Relaxed structures: Pmmn CrSBr(001) on R-3c Al2O3(01-12)

3 cells of CrSBr(001) on 2 of Al2O3(01-12), with [010] along [2-1-10]; the film is strained by +0.1% and −3.3% in the plane and +1.8% along its normal. The learned potential PET-MAD placed the film on the substrate, for up to three pairs of terminations. DFT then relaxed up to 6 Å on each side of the interface, with the rest of the substrate held and the rest of the film rigid, and the same atoms of each slab alone.

The interface (40 Al, 18 Br, 18 Cr, 60 O and 18 S atoms), relaxed in r2SCAN+rVV10:
154
Lattice="4.7491 0 0 0 10.229 0 0 0 53.76" pbc="T T F"
O 3.141 1.017 6.747
O 3.983 3.575 6.749
O 3.141 6.132 6.747
O 3.983 8.689 6.749
Al 4.614 0.123 7.156
Al 2.51 2.68 7.156
Al 4.614 5.237 7.156
Al 2.51 7.795 7.156
O 0.93 1.597 7.662
O 1.445 4.154 7.662
O 0.93 6.712 7.662
O 1.445 9.268 7.662
Al 2.357 0.474 8.437
Al 0.019 3.032 8.438
Al 2.357 5.589 8.437
Al 0.019 8.146 8.438
O 3.11 2.291 8.887
O 4.014 4.849 8.887
O 3.11 7.406 8.887
O 4.014 9.964 8.887
O 1.638 0.562 10.163
O 0.736 3.118 10.164
O 1.638 5.676 10.163
O 0.736 8.232 10.164
Al 2.376 2.348 10.549
Al 2.376 7.463 10.549
Al 4.748 4.905 10.55
Al 4.748 10.02 10.55
O 3.829 1.233 11.257
O 3.295 3.791 11.257
O 3.829 6.348 11.257
O 3.295 8.905 11.257
Al 2.375 0.119 11.965
Al 0 2.676 11.965
Al 2.375 5.233 11.965
Al 0 7.79 11.965
O 1.647 1.909 12.32
O 0.727 4.466 12.32
O 1.647 7.023 12.32
O 0.727 9.58 12.32
O 3.102 0.206 13.666
O 4.022 2.763 13.666
O 3.102 5.32 13.666
O 4.022 7.878 13.666
Al 2.375 1.996 14.021
Al 0 4.553 14.021
Al 2.375 7.11 14.021
Al 0 9.668 14.021
O 0.92 0.881 14.729
O 1.454 3.438 14.729
O 0.92 5.995 14.729
O 1.454 8.553 14.729
Al 0 2.323 15.437
Al 2.375 4.881 15.437
Al 0 7.438 15.437
Al 2.375 9.995 15.437
O 3.102 1.556 15.792
O 4.022 4.114 15.792
O 3.102 6.671 15.792
O 4.022 9.228 15.792
O 0.727 2.411 17.138
O 1.647 4.968 17.138
O 0.727 7.525 17.138
O 1.647 10.082 17.138
Al 2.375 1.643 17.493
Al 0 4.201 17.493
Al 2.375 6.758 17.493
Al 0 9.315 17.493
O 3.829 0.527 18.183
O 3.294 3.087 18.185
O 3.828 5.642 18.189
O 3.296 8.197 18.187
Al 0 1.969 18.894
Al 2.374 4.527 18.902
Al 0 7.081 18.903
Al 2.374 9.638 18.895
O 1.641 1.201 19.284
O 0.732 3.76 19.291
O 1.641 6.314 19.294
O 0.734 8.869 19.288
O 4.014 2.024 20.553
O 3.102 4.583 20.572
O 4.02 7.135 20.575
O 3.109 9.69 20.557
Al 2.36 1.288 21.002
Al 0.01 3.846 21.013
Al 2.362 6.394 21.02
Al 0.014 8.949 21.008
O 0.93 0.164 21.761
O 1.44 2.719 21.773
O 0.929 5.28 21.794
O 1.446 7.839 21.78
Al 4.62 1.636 22.279
Al 2.497 4.193 22.318
Al 4.621 6.759 22.325
Al 2.504 9.316 22.286
O 3.141 0.754 22.681
O 3.978 3.297 22.689
O 3.143 5.859 22.714
O 3.979 8.431 22.706
Br 1.139 0.264 25.121
Br 1.199 3.691 25.113
Br 1.23 7.081 25.111
Cr 1.203 1.973 26.93
Cr 1.202 5.384 26.932
Cr 1.163 8.79 26.931
S 3.57 1.974 27.328
S 3.57 5.383 27.329
S 3.55 8.791 27.329
S 1.187 0.269 28.569
S 1.194 3.678 28.569
S 1.186 7.088 28.571
Cr 3.561 0.268 28.97
Cr 3.569 3.678 28.97
Cr 3.56 7.087 28.971
Br 3.564 1.973 30.784
Br 3.564 5.383 30.784
Br 3.564 8.793 30.784
Br 1.189 0.268 33.229
Br 1.189 3.678 33.229
Br 1.189 7.088 33.229
Cr 1.189 1.973 35.038
Cr 1.189 5.383 35.038
Cr 1.189 8.793 35.038
S 3.564 1.973 35.449
S 3.564 5.383 35.449
S 3.564 8.793 35.449
S 1.189 0.268 36.679
S 1.189 3.678 36.679
S 1.189 7.088 36.679
Cr 3.564 0.268 37.09
Cr 3.564 3.678 37.09
Cr 3.564 7.088 37.09
Br 3.564 1.973 38.899
Br 3.564 5.383 38.899
Br 3.564 8.793 38.899
Br 1.189 0.268 41.344
Br 1.189 3.678 41.344
Br 1.189 7.088 41.344
Cr 1.189 1.973 43.152
Cr 1.189 5.383 43.152
Cr 1.189 8.793 43.152
S 3.564 1.973 43.564
S 3.564 5.383 43.564
S 3.564 8.793 43.564
S 1.189 0.268 44.793
S 1.189 3.678 44.793
S 1.189 7.088 44.793
Cr 3.564 0.268 45.205
Cr 3.564 3.678 45.205
Cr 3.564 7.088 45.205
Br 3.564 1.973 47.014
Br 3.564 5.383 47.014
Br 3.564 8.793 47.014

The strained slab of Pmmn CrSBr(001) alone (18 Br, 18 Cr and 18 S atoms), relaxed in r2SCAN+rVV10:
54
Lattice="4.7491 0 0 0 10.229 0 0 0 35.84" pbc="T T F"
Br 1.188 0.268 6.965
Br 1.188 3.678 6.965
Br 1.188 7.088 6.965
Cr 1.188 1.973 8.782
Cr 1.188 5.383 8.782
Cr 1.188 8.792 8.782
S 3.563 1.973 9.187
S 3.563 5.383 9.187
S 3.563 8.792 9.187
S 1.188 0.268 10.424
S 1.188 3.678 10.424
S 1.188 7.088 10.424
Cr 3.563 0.268 10.827
Cr 3.563 3.678 10.827
Cr 3.563 7.088 10.827
Br 3.563 1.973 12.64
Br 3.563 5.383 12.64
Br 3.563 8.792 12.64
Br 1.189 0.268 15.085
Br 1.189 3.678 15.085
Br 1.189 7.088 15.085
Cr 1.189 1.973 16.894
Cr 1.189 5.383 16.894
Cr 1.189 8.792 16.894
S 3.563 1.973 17.305
S 3.563 5.383 17.305
S 3.563 8.792 17.305
S 1.189 0.268 18.535
S 1.189 3.678 18.535
S 1.189 7.088 18.535
Cr 3.563 0.268 18.946
Cr 3.563 3.678 18.946
Cr 3.563 7.088 18.946
Br 3.563 1.973 20.755
Br 3.563 5.383 20.755
Br 3.563 8.792 20.755
Br 1.189 0.268 23.2
Br 1.189 3.678 23.2
Br 1.189 7.088 23.2
Cr 1.189 1.973 25.009
Cr 1.189 5.383 25.009
Cr 1.189 8.792 25.009
S 3.563 1.973 25.42
S 3.563 5.383 25.42
S 3.563 8.792 25.42
S 1.189 0.268 26.649
S 1.189 3.678 26.649
S 1.189 7.088 26.649
Cr 3.563 0.268 27.061
Cr 3.563 3.678 27.061
Cr 3.563 7.088 27.061
Br 3.563 1.973 28.87
Br 3.563 5.383 28.87
Br 3.563 8.792 28.87
